Relaxed crystal structures

Ti6O (P-31c), relaxed in PBE:
{"group": "P-31c", "cell": {"a": 5.115, "c": 9.488}, "sites": [["Ti", "12i", -0.0043, 0.3317, 0.619], ["O", "2c", "1/3", "2/3", 0.25]]}

Ti3O (P-31c), relaxed in PBE:
{"group": "P-31c", "cell": {"a": 5.157, "c": 9.499}, "sites": [["Ti", "12i", -0.0059, 0.328, 0.6177], ["O", "2c", "1/3", "2/3", 0.25], ["O", "2a", 0, 0, 0.25]]}

Ti3O2 (Cmmm), relaxed in PBE:
{"group": "Cmmm", "cell": {"a": 4.97, "b": 7.905, "c": 2.96}, "sites": [["Ti", "2a", 0, 0, 0], ["Ti", "4j", 0, 0.3364, 0.5], ["O", "4e", 0.25, 0.25, 0]]}

Ti8O (P-3m1), relaxed in PBE:
{"group": "P-3m1", "cell": {"a": 2.944, "c": 18.869}, "sites": [["Ti", "2d", "1/3", "2/3", 0.0703], ["Ti", "2d", "2/3", "1/3", 0.1906], ["Ti", "2d", "1/3", "2/3", 0.3154], ["Ti", "2d", "2/3", "1/3", 0.4388], ["O", "1a", 0, 0, 0]]}

Ti8O (P-3m1), relaxed in PBE:
{"group": "P-3m1", "cell": {"a": 5.898, "c": 4.731}, "sites": [["Ti", "6i", 0.1674, 0.8326, 0.2566], ["Ti", "2d", "2/3", "1/3", 0.2633], ["O", "1a", 0, 0, 0]]}

Ti9O (C2/m), relaxed in PBE:
{"group": "C2/m", "cell": {"a": 5.094, "b": 8.838, "c": 7.306, "beta": 103.48}, "sites": [["Ti", "4i", 0.7289, 0, 0.1757], ["Ti", "8j", 0.2241, 0.1652, 0.1743], ["Ti", "2d", 0, 0.5, 0.5], ["Ti", "4h", 0, 0.1672, 0.5], ["O", "2a", 0, 0, 0]]}

Ti6O (C2/m), relaxed in PBE:
{"group": "C2/m", "cell": {"a": 5.108, "b": 8.732, "c": 5.136, "beta": 110.08}, "sites": [["Ti", "4i", 0.7515, 0, 0.248], ["Ti", "8j", 0.2528, 0.1662, 0.2648], ["O", "2a", 0, 0, 0]]}

Ti9O (C2/m), relaxed in PBE:
{"group": "C2/m", "cell": {"a": 7.305, "b": 8.126, "c": 5.349, "beta": 96.35}, "sites": [["Ti", "4i", 0.1597, 0, 0.6856], ["Ti", "2b", 0, 0.5, 0], ["Ti", "8j", 0.1701, 0.1778, 0.1734], ["Ti", "4h", 0, 0.3309, 0.5], ["O", "2a", 0, 0, 0]]}

Ti9O (Cm), relaxed in PBE:
{"group": "Cm", "cell": {"a": 5.092, "b": 8.837, "c": 7.305, "beta": 103.34}, "sites": [["Ti", "2a", 0.609, 0, 0.826], ["Ti", "4b", 0.6022, 0.3331, 0.826], ["Ti", "2a", 0.3853, 0, 0.1734], ["Ti", "4b", 0.3876, 0.3347, 0.1737], ["Ti", "2a", 0.1627, 0, 0.5065], ["Ti", "4b", 0.156, 0.3334, 0.4945], ["O", "2a", -0.004, 0, -0.0045]]}

Ti9O (C2/m), relaxed in PBE:
{"group": "C2/m", "cell": {"a": 5.088, "b": 8.835, "c": 14.33, "beta": 96.92}, "sites": [["Ti", "4i", 0.6996, 0, 0.0868], ["Ti", "8j", 0.6925, 0.3331, 0.0864], ["Ti", "4i", 0.4112, 0, 0.245], ["Ti", "8j", 0.4123, 0.3325, 0.251], ["Ti", "4i", 0.8012, 0, 0.4125], ["Ti", "8j", 0.8044, 0.3344, 0.4126], ["O", "2a", 0, 0, 0], ["O", "2d", 0, 0.5, 0.5]]}

Ti9O (C2/m), relaxed in PBE:
{"group": "C2/m", "cell": {"a": 5.104, "b": 8.83, "c": 14.3, "beta": 96.91}, "sites": [["Ti", "4i", 0.6962, 0, 0.0806], ["Ti", "8j", 0.6925, 0.3345, 0.0803], ["Ti", "4i", 0.4172, 0, 0.2547], ["Ti", "8j", 0.4205, 0.335, 0.2549], ["Ti", "4i", 0.8059, 0, 0.4178], ["Ti", "8j", 0.8053, 0.3337, 0.4164], ["O", "4i", 0.0571, 0, 0.1677]]}

Ti9O (P-1), relaxed in PBE:
{"group": "P-1", "cell": {"a": 5.097, "b": 5.099, "c": 14.308, "alpha": 93.35, "beta": 96.78, "gamma": 60.04}, "sites": [["Ti", "2i", 0.6951, -0.0047, 0.0797], ["Ti", "2i", 0.3625, 0.668, 0.0797], ["Ti", "2i", 0.022, 0.3365, 0.0799], ["Ti", "2i", 0.42, -0.0024, 0.2545], ["Ti", "2i", 0.0813, 0.6666, 0.2547], ["Ti", "2i", 0.7517, 0.3354, 0.2546], ["Ti", "2i", 0.8052, -0.0001, 0.4164], ["Ti", "2i", 0.4726, 0.6664, 0.4163], ["Ti", "2i", 0.1392, 0.3334, 0.4172], ["O", "2i", 0.7216, 0.667, 0.1676]]}
